Relaxed structures: monolayer GeS on Mo(100)

The learned potential PET-MAD placed the sheet on the contact. DFT then relaxed the sheet and the contact's outer planes.

The sheet on a slab of the contact (Ge12Mo60S12), relaxed in r2SCAN+rVV10:
84
Lattice="7.065 0 0 0 13.8201 0 0 0 26.6226" pbc="T T F"
Mo 4.946 0.691 7.042
Mo 0.707 2.073 7.042
Mo 3.533 3.455 7.042
Mo 6.359 4.837 7.042
Mo 2.119 6.219 7.042
Mo 4.946 7.601 7.042
Mo 0.707 8.983 7.042
Mo 3.533 10.365 7.042
Mo 6.359 11.747 7.042
Mo 2.119 13.129 7.042
Mo 0 0 8.425
Mo 2.826 1.382 8.425
Mo 5.652 2.764 8.425
Mo 1.413 4.146 8.425
Mo 4.239 5.528 8.425
Mo 0 6.91 8.425
Mo 2.826 8.292 8.425
Mo 5.652 9.674 8.425
Mo 1.413 11.056 8.425
Mo 4.239 12.438 8.425
Mo 4.946 0.691 10.076
Mo 0.707 2.073 10.076
Mo 3.533 3.455 10.076
Mo 6.359 4.837 10.076
Mo 2.119 6.219 10.076
Mo 4.946 7.601 10.076
Mo 0.707 8.983 10.076
Mo 3.533 10.365 10.076
Mo 6.359 11.747 10.076
Mo 2.119 13.129 10.076
Mo 0 0 11.594
Mo 2.826 1.382 11.594
Mo 5.652 2.764 11.594
Mo 1.413 4.146 11.594
Mo 4.239 5.528 11.594
Mo 0 6.91 11.594
Mo 2.826 8.292 11.594
Mo 5.652 9.674 11.594
Mo 1.413 11.056 11.594
Mo 4.239 12.438 11.594
Mo 4.915 0.699 13.191
Mo 0.758 2.069 13.215
Mo 3.57 3.46 13.207
Mo 6.383 4.823 13.214
Mo 2.132 6.216 13.198
Mo 4.947 7.602 13.178
Mo 0.699 8.999 13.184
Mo 3.51 10.379 13.167
Mo 6.324 11.771 13.22
Mo 2.068 13.113 13.195
Mo 7.018 0.066 14.735
Mo 2.871 1.357 14.665
Mo 5.779 2.756 14.727
Mo 7.044 6.89 14.706
Mo 2.854 8.336 14.664
Mo 5.635 9.723 14.726
Mo 1.372 10.968 14.745
Mo 4.114 12.343 14.684
Mo 4.214 5.563 14.822
Mo 1.49 4.217 14.941
S 6.452 4.879 15.959
S 3.414 10.265 16
Ge 2.034 13.142 16.01
Ge 3.774 3.281 16.064
Ge 4.98 7.67 16.082
Ge 5.993 12.19 16.307
Ge 1.497 7.484 16.638
S 6.989 10.245 16.692
S 6.361 1.345 16.764
S 2.653 5.482 16.794
Ge 1.162 2.571 16.908
S 2.897 1.122 17.361
S 4.865 8.164 18.43
Ge 6.349 5.108 18.617
Ge 3.238 9.92 18.59
S 1.486 8.199 18.828
S 4.693 3.551 18.879
S 1.056 3.52 19.079
Ge 6.649 9.655 19.061
S 4.791 12.53 19.089
Ge 2.917 5.047 19.205
S 1.122 12.491 19.18
Ge 6.501 0.207 19.533
Ge 2.954 0.093 19.648

The sheet on a slab of the contact (Ge12Mo70S12), relaxed in r2SCAN+rVV10:
94
Lattice="7.065 0 0 0 13.8201 0 0 0 27.9021" pbc="T T F"
Mo 0 0 7.044
Mo 2.826 1.382 7.044
Mo 5.652 2.764 7.044
Mo 1.413 4.146 7.044
Mo 4.239 5.528 7.044
Mo 0 6.91 7.044
Mo 2.826 8.292 7.044
Mo 5.652 9.674 7.044
Mo 1.413 11.056 7.044
Mo 4.239 12.438 7.044
Mo 4.946 0.691 8.435
Mo 0.707 2.073 8.435
Mo 3.533 3.455 8.435
Mo 6.359 4.837 8.435
Mo 2.119 6.219 8.435
Mo 4.946 7.601 8.435
Mo 0.707 8.983 8.435
Mo 3.533 10.365 8.435
Mo 6.359 11.747 8.435
Mo 2.119 13.129 8.435
Mo 0 0 10.062
Mo 2.826 1.382 10.062
Mo 5.652 2.764 10.062
Mo 1.413 4.146 10.062
Mo 4.239 5.528 10.062
Mo 0 6.91 10.062
Mo 2.826 8.292 10.062
Mo 5.652 9.674 10.062
Mo 1.413 11.056 10.062
Mo 4.239 12.438 10.062
Mo 4.946 0.691 11.629
Mo 0.707 2.073 11.629
Mo 3.533 3.455 11.629
Mo 6.359 4.837 11.629
Mo 2.119 6.219 11.629
Mo 4.946 7.601 11.629
Mo 0.707 8.983 11.629
Mo 3.533 10.365 11.629
Mo 6.359 11.747 11.629
Mo 2.119 13.129 11.629
Mo 0 0 13.206
Mo 2.826 1.382 13.206
Mo 5.652 2.764 13.206
Mo 1.413 4.146 13.206
Mo 4.239 5.528 13.206
Mo 0 6.91 13.206
Mo 2.826 8.292 13.206
Mo 5.652 9.674 13.206
Mo 1.413 11.056 13.206
Mo 4.239 12.438 13.206
Mo 4.937 0.71 14.743
Mo 6.346 4.837 14.726
Mo 4.992 7.592 14.745
Mo 0.715 8.978 14.749
Mo 6.354 11.747 14.734
Mo 2.109 13.13 14.728
Mo 0.669 2.094 14.772
Mo 3.502 3.44 14.769
Mo 2.157 6.238 14.764
Mo 3.544 10.363 14.755
Mo 7.06 0.02 16.336
Mo 5.576 2.762 16.344
Mo 1.367 4.212 16.348
Mo 0.145 6.87 16.311
Mo 1.36 11.041 16.313
Mo 4.26 12.471 16.294
Mo 2.826 1.285 16.384
Mo 4.251 5.488 16.407
Mo 2.899 8.411 16.46
Mo 5.604 9.673 16.499
S 0.792 9.021 17.519
S 4.822 0.581 17.609
Ge 5.22 7.389 17.682
Ge 6.372 11.791 17.687
Ge 0.475 2.36 17.762
Ge 3.136 3.293 17.843
Ge 2.526 6.474 18.014
Ge 2.883 11.619 18.248
S 1.412 0.426 18.266
S 5.105 4.222 18.293
S 0.595 5.434 18.348
S 3.988 9.586 18.362
S 5.91 7.46 20.045
Ge 0.681 8.993 20.064
S 6.342 12.296 20.059
Ge 4.696 0.187 20.217
S 2.697 2.994 20.349
S 2.44 7.373 20.354
S 2.95 12.269 20.464
Ge 4.672 4.357 20.74
Ge 4.171 8.945 20.709
Ge 1.068 13.766 20.666
S 6.395 2.782 20.876
Ge 0.95 4.435 20.99
